Relaxed surfaces of Sc4Ge2AsSe (R-3m)

Miller indices refer to the conventional cell with roughly a = 3.9 Å, c = 38.2 Å. A slab's termination, or an adsorbate's site, needn't be the most stable one. Unless it was free, the lattice is the bulk crystal's, which may come from another functional.

A (01-18) slab with O added as an adsorbate (8 As, 16 Ge, 1 O, 32 Sc and 8 Se atoms), relaxed in r2SCAN with the first 32 atoms held:
65
Lattice="7.656 0 0 0 15.7992 0 0 0 23.2235" pbc="T T F"
Ge 1.914 6.381 6.086
Ge 5.742 6.381 6.086
As 1.914 10.331 6.131
As 5.742 10.331 6.131
Ge 1.914 14.27 6.094
Ge 5.742 14.27 6.094
Se 1.914 2.383 6.151
Se 5.742 2.383 6.151
Sc 0 0.363 6.339
Sc 3.828 0.363 6.339
Sc 0 12.244 6.338
Sc 3.828 12.244 6.338
Sc 0 4.415 6.358
Sc 3.828 4.415 6.358
Sc 0 8.433 6.354
Sc 3.828 8.433 6.354
Sc 1.914 10.346 8.948
Sc 5.742 10.346 8.948
Sc 1.914 14.232 8.905
Sc 5.742 14.232 8.905
Se 0 0.495 9.015
Se 3.828 0.495 9.015
Sc 1.914 2.543 8.987
Sc 5.742 2.543 8.987
Ge 0 4.466 9.006
Ge 3.828 4.466 9.006
Sc 1.914 6.466 8.977
Sc 5.742 6.466 8.977
As 0 8.407 9.018
As 3.828 8.407 9.018
Ge 0 12.332 9.034
Ge 3.828 12.332 9.034
As 5.751 6.467 11.618
Sc 0.066 8.371 11.617
Sc 3.779 8.373 11.618
Ge 1.924 2.593 11.688
Ge 5.752 2.598 11.692
As 1.924 6.484 11.741
Se 1.923 14.415 11.728
Se 5.751 14.411 11.726
Sc 0.005 0.722 11.815
Sc 3.843 0.723 11.815
Sc 0.018 4.544 11.752
Sc 3.831 4.544 11.752
Ge 1.918 10.392 11.826
Sc 0.041 12.343 11.783
Sc 3.801 12.34 11.783
Ge 5.749 10.29 12.277
Sc 5.76 6.403 14.194
Ge 4.491 8.982 14.241
Ge 7.023 8.987 14.234
Sc 1.929 2.767 14.379
Sc 5.76 2.788 14.385
Sc 1.935 6.66 14.427
Sc 1.931 14.805 14.394
Sc 5.756 14.77 14.393
Ge 0 0.819 14.635
Ge 3.859 0.82 14.635
As 0.044 4.711 14.621
As 3.822 4.707 14.622
Sc 1.929 10.157 14.568
Se 0.12 12.817 14.699
Se 3.736 12.812 14.698
Sc 5.759 11.26 14.828
O 1.911 8.401 15.29

A (01-18) slab (8 As, 16 Ge, 32 Sc and 8 Se atoms), relaxed in r2SCAN with the first 32 atoms held:
64
Lattice="7.656 0 0 0 15.7992 0 0 0 23.2235" pbc="T T F"
Ge 1.914 6.381 6.086
Ge 5.742 6.381 6.086
As 1.914 10.331 6.131
As 5.742 10.331 6.131
Ge 1.914 14.27 6.094
Ge 5.742 14.27 6.094
Se 1.914 2.383 6.151
Se 5.742 2.383 6.151
Sc 0 0.363 6.339
Sc 3.828 0.363 6.339
Sc 0 12.244 6.338
Sc 3.828 12.244 6.338
Sc 0 4.415 6.358
Sc 3.828 4.415 6.358
Sc 0 8.433 6.354
Sc 3.828 8.433 6.354
Sc 1.914 10.346 8.948
Sc 5.742 10.346 8.948
Sc 1.914 14.232 8.905
Sc 5.742 14.232 8.905
Se 0 0.495 9.015
Se 3.828 0.495 9.015
Sc 1.914 2.543 8.987
Sc 5.742 2.543 8.987
Ge 0 4.466 9.006
Ge 3.828 4.466 9.006
Sc 1.914 6.466 8.977
Sc 5.742 6.466 8.977
As 0 8.407 9.018
As 3.828 8.407 9.018
Ge 0 12.332 9.034
Ge 3.828 12.332 9.034
Sc 0.073 8.345 11.642
Sc 3.755 8.345 11.642
Ge 1.914 2.59 11.691
Ge 5.742 2.579 11.695
As 1.914 6.447 11.686
As 5.742 6.484 11.659
Ge 1.914 10.451 11.717
Sc 0.01 12.375 11.745
Sc 3.818 12.375 11.745
Se 1.914 14.403 11.738
Se 5.742 14.397 11.737
Sc 0.004 0.724 11.829
Sc 3.824 0.724 11.829
Sc 3.842 4.527 11.75
Sc 7.642 4.527 11.75
Ge 5.742 10.087 12.529
Sc 5.742 6.542 14.271
Sc 1.914 6.6 14.282
Sc 1.914 10.662 14.321
Sc 1.914 2.755 14.379
Sc 5.742 2.771 14.38
Ge 4.057 8.838 14.426
Ge 7.427 8.838 14.426
Sc 5.742 14.73 14.404
Sc 1.914 14.751 14.42
Ge 3.838 0.782 14.645
Ge 7.647 0.782 14.645
As 0.024 4.724 14.597
As 3.804 4.724 14.597
Se 0.049 12.724 14.679
Se 3.779 12.724 14.679
Sc 5.742 10.952 14.991
